Relaxed crystal structures

Sr2TiTaO6 (I4/m), relaxed in r2SCAN:
{"group": "I4/m", "cell": {"a": 5.608, "c": 7.968}, "sites": [["Ti", "2a", 0, 0, 0], ["Ta", "2b", 0, 0, 0.5], ["Sr", "4d", 0, 0.5, 0.25], ["O", "4e", 0, 0, 0.2497], ["O", "8h", 0.2725, 0.2269, 0]]}

Sc4HfTiN6 (C2/m), relaxed in r2SCAN:
{"group": "C2/m", "cell": {"a": 5.448, "b": 9.463, "c": 5.445, "beta": 109.45}, "sites": [["Ti", "2a", 0, 0, 0], ["Hf", "2d", 0, 0.5, 0.5], ["Sc", "4g", 0, 0.3317, 0], ["Sc", "4h", 0, 0.1663, 0.5], ["N", "4i", 0.2476, 0, 0.7514], ["N", "8j", 0.2464, 0.1614, 0.2465]]}

Sc3HfTiN5 (R3m), relaxed in r2SCAN:
{"group": "R3m", "cell": {"a": 3.142, "c": 38.557}, "sites": [["Ti", "3a", 0, 0, 0], ["Sc", "3a", 0, 0, 0.2019], ["Sc", "3a", 0, 0, 0.3973], ["Sc", "3a", 0, 0, 0.6021], ["Hf", "3a", 0, 0, 0.7995], ["N", "3a", 0, 0, 0.0997], ["N", "3a", 0, 0, 0.3026], ["N", "3a", 0, 0, 0.4994], ["N", "3a", 0, 0, 0.6976], ["N", "3a", 0, 0, 0.9011]]}

Sc3HfTiN5 (R3m), relaxed in PBEsol:
{"group": "R3m", "cell": {"a": 3.12, "c": 38.304}, "sites": [["Ti", "3a", 0, 0, 0], ["Sc", "3a", 0, 0, 0.2019], ["Sc", "3a", 0, 0, 0.3974], ["Sc", "3a", 0, 0, 0.602], ["Hf", "3a", 0, 0, 0.7995], ["N", "3a", 0, 0, 0.0994], ["N", "3a", 0, 0, 0.3027], ["N", "3a", 0, 0, 0.4997], ["N", "3a", 0, 0, 0.6975], ["N", "3a", 0, 0, 0.9013]]}

Sc4HfTiN6 (C2), relaxed in r2SCAN:
{"group": "C2", "cell": {"a": 5.451, "b": 9.439, "c": 5.459, "beta": 109.42}, "sites": [["Ti", "2a", 0, 0, 0], ["Hf", "2a", 0, 0.3334, 0], ["Sc", "2a", 0, 0.6672, 0], ["Sc", "2b", 0, 0.5015, 0.5], ["Sc", "2b", 0, 0.1652, 0.5], ["Sc", "2b", 0, 0.8337, 0.5], ["N", "4c", 0.2462, -0.0013, 0.7562], ["N", "4c", 0.2426, 0.1647, 0.2432], ["N", "4c", 0.247, 0.8373, 0.243]]}

MgSc2Hf2TiN6 (C2/m), relaxed in r2SCAN:
{"group": "C2/m", "cell": {"a": 5.445, "b": 9.399, "c": 5.46, "beta": 109.39}, "sites": [["Ti", "2a", 0, 0, 0], ["Mg", "2d", 0, 0.5, 0.5], ["Hf", "4g", 0, 0.3343, 0], ["Sc", "4h", 0, 0.165, 0.5], ["N", "4i", 0.2483, 0, 0.7569], ["N", "8j", 0.2454, 0.1644, 0.2416]]}

Sc5HfTi2N8 (C2/m), relaxed in r2SCAN:
{"group": "C2/m", "cell": {"a": 10.835, "b": 6.256, "c": 6.271, "beta": 125.18}, "sites": [["Hf", "2a", 0, 0, 0], ["Ti", "4e", 0.25, 0.25, 0], ["Sc", "2b", 0, 0.5, 0], ["Sc", "2c", 0, 0, 0.5], ["Sc", "2d", 0, 0.5, 0.5], ["Sc", "4f", 0.25, 0.25, 0.5], ["N", "4i", 0.2488, 0, 0.2403], ["N", "4i", 0.25, 0, 0.76], ["N", "8j", 0.9951, 0.2483, 0.2434]]}

Sc5HfTi2N8 (P2/m), relaxed in r2SCAN:
{"group": "P2/m", "cell": {"a": 5.422, "b": 3.131, "c": 10.389, "beta": 100.03}, "sites": [["Ti", "1a", 0, 0, 0], ["Ti", "1e", 0.5, 0.5, 0], ["Hf", "1g", 0.5, 0, 0.5], ["Sc", "1f", 0, 0.5, 0.5], ["Sc", "2m", 0.7492, 0, 0.2431], ["Sc", "2n", 0.2463, 0.5, 0.2421], ["N", "2m", 0.3727, 0, 0.1161], ["N", "2n", 0.8719, 0.5, 0.1164], ["N", "2m", 0.1282, 0, 0.3739], ["N", "2n", 0.6224, 0.5, 0.3751]]}

Sc5HfTi2N8 (P2/m), relaxed in r2SCAN:
{"group": "P2/m", "cell": {"a": 5.431, "b": 3.136, "c": 20.5, "beta": 95.01}, "sites": [["Ti", "2m", 0.686, 0, 0.0567], ["Ti", "2n", 0.1854, 0.5, 0.0568], ["Sc", "2m", 0.0585, 0, 0.1795], ["Sc", "2n", 0.5607, 0.5, 0.1788], ["Hf", "2m", 0.4358, 0, 0.3082], ["Sc", "2n", 0.9359, 0.5, 0.308], ["Sc", "2m", 0.8134, 0, 0.4366], ["Sc", "2n", 0.3111, 0.5, 0.4374], ["N", "1a", 0, 0, 0], ["N", "1e", 0.5, 0.5, 0], ["N", "2m", 0.3712, 0, 0.1162], ["N", "2n", 0.8722, 0.5, 0.1163], ["N", "2m", 0.7444, 0, 0.2445], ["N", "2n", 0.2507, 0.5, 0.2451], ["N", "2m", 0.1274, 0, 0.3711], ["N", "2n", 0.6209, 0.5, 0.3705], ["N", "1g", 0.5, 0, 0.5], ["N", "1f", 0, 0.5, 0.5]]}
